Relaxed surfaces of PtCu3 (Pm-3m)

Miller indices refer to the conventional cell with roughly a = 3.7 Å. A slab's termination, or an adsorbate's site, needn't be the most stable one. Unless it was free, the lattice is the bulk crystal's, which may come from another functional.

A (111) slab with H2O added as an adsorbate (Cu36H2OPt12), relaxed in r2SCAN with the first 24 atoms held:
51
Lattice="7.8154 4.5122 0 0 9.0244 0 0 0 20.6012" pbc="T T F"
Pt 0 0 5.911
Cu 1.328 2.241 5.881
Cu 3.882 2.241 5.881
Cu 0 4.542 5.881
Pt 2.605 4.512 5.911
Cu 5.21 4.542 5.881
Cu 1.277 6.754 5.881
Cu 3.933 6.754 5.881
Cu 6.487 6.754 5.881
Pt 5.21 9.024 5.911
Cu 2.605 9.054 5.881
Cu 6.539 11.266 5.881
Cu 1.31 0.756 7.996
Pt 0 3.008 7.985
Cu 2.605 3 7.996
Pt 5.21 3.008 7.985
Cu 1.295 5.268 7.996
Cu 3.915 5.268 7.996
Cu 6.506 5.268 7.996
Cu 0 7.512 7.996
Pt 2.605 7.52 7.985
Cu 5.21 7.512 7.996
Cu 3.9 9.781 7.996
Cu 6.52 9.781 7.996
Cu 0 1.516 10.095
Cu 1.3 3.758 10.096
Cu 3.915 3.756 10.101
Cu 2.606 6.019 10.096
Pt 5.214 6.016 10.111
Cu 1.311 8.264 10.093
Cu 3.899 8.267 10.096
Cu 6.523 8.269 10.094
Pt 2.607 10.525 10.112
Cu 5.216 10.547 10.121
Pt 7.806 10.533 10.134
Cu 6.5 12.77 10.12
Cu 1.289 2.269 12.22
Cu 0.011 4.452 12.199
Pt 2.609 4.509 12.185
Cu 5.214 4.493 12.202
Cu 1.359 6.788 12.2
Cu 3.889 6.772 12.219
Cu 6.548 6.774 12.218
Pt 0.023 9.035 12.171
Cu 2.617 8.99 12.218
Pt 5.213 8.998 12.172
Cu 3.925 11.286 12.204
Cu 6.519 11.274 12.312
O 6.566 11.304 14.529
H 7.34 11.858 14.697
H 6.829 10.408 14.774

A (111) slab with H2O added as an adsorbate (Cu36H2OPt12), relaxed in r2SCAN with the first 24 atoms held:
51
Lattice="7.8154 4.5122 0 0 9.0244 0 0 0 20.6012" pbc="T T F"
Pt 0 0 5.911
Cu 1.328 2.241 5.881
Cu 3.882 2.241 5.881
Cu 0 4.542 5.881
Pt 2.605 4.512 5.911
Cu 5.21 4.542 5.881
Cu 1.277 6.754 5.881
Cu 3.933 6.754 5.881
Cu 6.487 6.754 5.881
Pt 5.21 9.024 5.911
Cu 2.605 9.054 5.881
Cu 6.539 11.266 5.881
Cu 1.31 0.756 7.996
Pt 0 3.008 7.985
Cu 2.605 3 7.996
Pt 5.21 3.008 7.985
Cu 1.295 5.268 7.996
Cu 3.915 5.268 7.996
Cu 6.506 5.268 7.996
Cu 0 7.512 7.996
Pt 2.605 7.52 7.985
Cu 5.21 7.512 7.996
Cu 3.9 9.781 7.996
Cu 6.52 9.781 7.996
Cu 0 1.491 10.117
Pt 2.605 1.504 10.112
Cu 1.293 3.755 10.1
Cu 3.916 3.754 10.098
Cu 6.525 3.769 10.112
Pt 0 6.016 10.108
Cu 2.606 6.026 10.097
Pt 5.21 6.016 10.112
Cu 1.29 8.281 10.112
Cu 3.899 8.266 10.098
Cu 6.522 8.267 10.099
Cu 5.21 10.538 10.097
Pt 0 0.001 12.238
Cu 1.285 2.28 12.208
Cu 3.934 2.272 12.216
Cu 0 4.485 12.213
Pt 2.606 4.513 12.181
Cu 5.198 4.482 12.203
Cu 1.335 6.773 12.199
Cu 3.882 6.784 12.216
Cu 6.53 6.792 12.208
Cu 2.617 8.994 12.203
Pt 5.21 9.026 12.181
Cu 6.48 11.285 12.199
O -0.001 8.948 14.705
H 0.762 8.372 14.84
H 7.047 12.891 14.84

A (111) slab with NH3 added as an adsorbate (Cu36H3NPt12), relaxed in r2SCAN with the first 24 atoms held:
52
Lattice="7.8154 4.5122 0 0 9.0244 0 0 0 20.6012" pbc="T T F"
Pt 0 0 5.911
Cu 1.328 2.241 5.881
Cu 3.882 2.241 5.881
Cu 0 4.542 5.881
Pt 2.605 4.512 5.911
Cu 5.21 4.542 5.881
Cu 1.277 6.754 5.881
Cu 3.933 6.754 5.881
Cu 6.487 6.754 5.881
Pt 5.21 9.024 5.911
Cu 2.605 9.054 5.881
Cu 6.539 11.266 5.881
Cu 1.31 0.756 7.996
Pt 0 3.008 7.985
Cu 2.605 3 7.996
Pt 5.21 3.008 7.985
Cu 1.295 5.268 7.996
Cu 3.915 5.268 7.996
Cu 6.506 5.268 7.996
Cu 0 7.512 7.996
Pt 2.605 7.52 7.985
Cu 5.21 7.512 7.996
Cu 3.9 9.781 7.996
Cu 6.52 9.781 7.996
Cu 0 1.474 10.122
Pt 2.603 1.502 10.108
Cu 1.291 3.756 10.096
Cu 3.917 3.752 10.096
Cu 6.539 3.775 10.122
Pt 0 6.019 10.108
Cu 2.607 6.028 10.096
Pt 5.213 6.015 10.108
Cu 1.277 8.288 10.122
Cu 3.898 8.265 10.097
Cu 6.525 8.268 10.097
Cu 5.208 10.541 10.097
Cu 1.286 2.287 12.196
Cu 3.932 2.27 12.216
Cu 0 4.484 12.216
Pt 2.605 4.512 12.181
Cu 5.191 4.483 12.196
Cu 1.338 6.767 12.196
Cu 3.883 6.782 12.216
Cu 6.528 6.797 12.2
Cu 2.623 8.997 12.2
Pt 5.21 9.024 12.179
Cu 6.48 11.279 12.2
Pt 0 0 12.304
N 0 0 14.504
H 0.353 0.884 14.851
H 6.874 4.376 14.851
H 0.589 8.277 14.851

A (111) slab with NH3 added as an adsorbate (Cu36H3NPt12), relaxed in r2SCAN with the first 24 atoms held:
52
Lattice="7.8154 4.5122 0 0 9.0244 0 0 0 20.6012" pbc="T T F"
Pt 0 0 5.911
Cu 1.328 2.241 5.881
Cu 3.882 2.241 5.881
Cu 0 4.542 5.881
Pt 2.605 4.512 5.911
Cu 5.21 4.542 5.881
Cu 1.277 6.754 5.881
Cu 3.933 6.754 5.881
Cu 6.487 6.754 5.881
Pt 5.21 9.024 5.911
Cu 2.605 9.054 5.881
Cu 6.539 11.266 5.881
Cu 1.31 0.756 7.996
Pt 0 3.008 7.985
Cu 2.605 3 7.996
Pt 5.21 3.008 7.985
Cu 1.295 5.268 7.996
Cu 3.915 5.268 7.996
Cu 6.506 5.268 7.996
Cu 0 7.512 7.996
Pt 2.605 7.52 7.985
Cu 5.21 7.512 7.996
Cu 3.9 9.781 7.996
Cu 6.52 9.781 7.996
Cu 0.002 1.505 10.096
Cu 3.923 3.743 10.124
Cu 1.295 3.75 10.091
Cu 6.508 3.757 10.097
Cu 2.605 6.027 10.095
Pt 5.206 6.018 10.106
Cu 1.305 8.274 10.096
Cu 3.895 8.27 10.091
Cu 6.523 8.266 10.095
Pt 7.815 10.524 10.106
Cu 5.204 10.551 10.124
Pt 2.623 1.514 10.151
Cu 1.231 2.279 12.199
Pt 2.576 4.526 12.167
Cu 5.209 4.497 12.187
Pt 7.809 4.508 12.19
Cu 1.311 6.779 12.22
Cu 3.872 6.77 12.217
Cu 6.527 6.77 12.22
Cu 2.589 8.951 12.199
Pt 5.208 8.992 12.165
Cu 7.799 8.992 12.217
Cu 6.499 11.286 12.188
Cu 3.865 2.231 12.38
N 3.955 11.303 14.449
H 3.098 1.894 14.83
H 4.06 3.227 14.794
H 4.733 10.746 14.787
